Relaxed structures: P4/nmm BiOCl(001) on P4/nmm BiOI(001)

1 cell of BiOCl(001) on 1 of BiOI(001), with [010] along [100]; the film is strained by +2.6% and +2.6% in the plane and −3.4% along its normal. The learned potential PET-MAD placed the film on the substrate, for up to three pairs of terminations. DFT then relaxed up to 6 Å on each side of the interface, with the rest of the substrate held and the rest of the film rigid, and the same atoms of each slab alone.

The interface (10 Bi, 6 Cl, 4 I and 10 O atoms), relaxed in r2SCAN+rVV10:
30
Lattice="3.9947 0 0 0 3.9947 0 0 0 50.4" pbc="T T F"
I 1.996 0.003 6.616
Bi 3.992 1.995 8.475
O 0 0 9.692
O 1.997 1.996 9.691
Bi 1.997 0 10.912
I 0 1.997 12.755
I 1.997 0 15.856
Bi 0 1.997 17.699
O 1.998 1.996 18.914
O 0 3.994 18.913
Bi 1.998 0 20.128
I 3.994 1.995 21.945
Cl 1.995 3.989 24.551
Bi 3.986 1.994 25.85
O 1.992 1.992 27.059
O 3.989 3.99 27.059
Bi 1.989 3.991 28.268
Cl 3.99 1.99 29.562
Cl 1.993 3.987 31.646
Bi 3.991 1.989 32.939
O 1.993 1.99 34.157
O 3.991 3.986 34.155
Bi 1.993 3.986 35.373
Cl 3.99 1.99 36.664
Cl 1.993 3.987 38.748
Bi 3.98 1.993 40.049
O 1.987 1.996 41.255
O 3.985 3.989 41.26
Bi 1.976 3.982 42.47
Cl 0 2 43.803

The strained slab of P4/nmm BiOCl(001) alone (6 Bi, 6 Cl and 6 O atoms), relaxed in r2SCAN+rVV10:
18
Lattice="3.9947 0 0 0 3.9947 0 0 0 33.6" pbc="T T F"
Cl 2 3.991 7.153
Bi 3.976 1.979 8.486
O 1.992 1.985 9.698
O 3.988 3.985 9.697
Bi 1.986 3.985 10.905
Cl 3.992 1.984 12.205
Cl 1.995 3.981 14.29
Bi 3.993 1.982 15.582
O 1.995 1.983 16.8
O 3.993 3.979 16.799
Bi 1.995 3.98 18.017
Cl 3.992 1.984 19.307
Cl 1.995 3.981 21.392
Bi 3.982 1.987 22.692
O 1.989 1.989 23.898
O 3.987 3.982 23.903
Bi 1.978 3.976 25.114
Cl 0.002 1.993 26.447
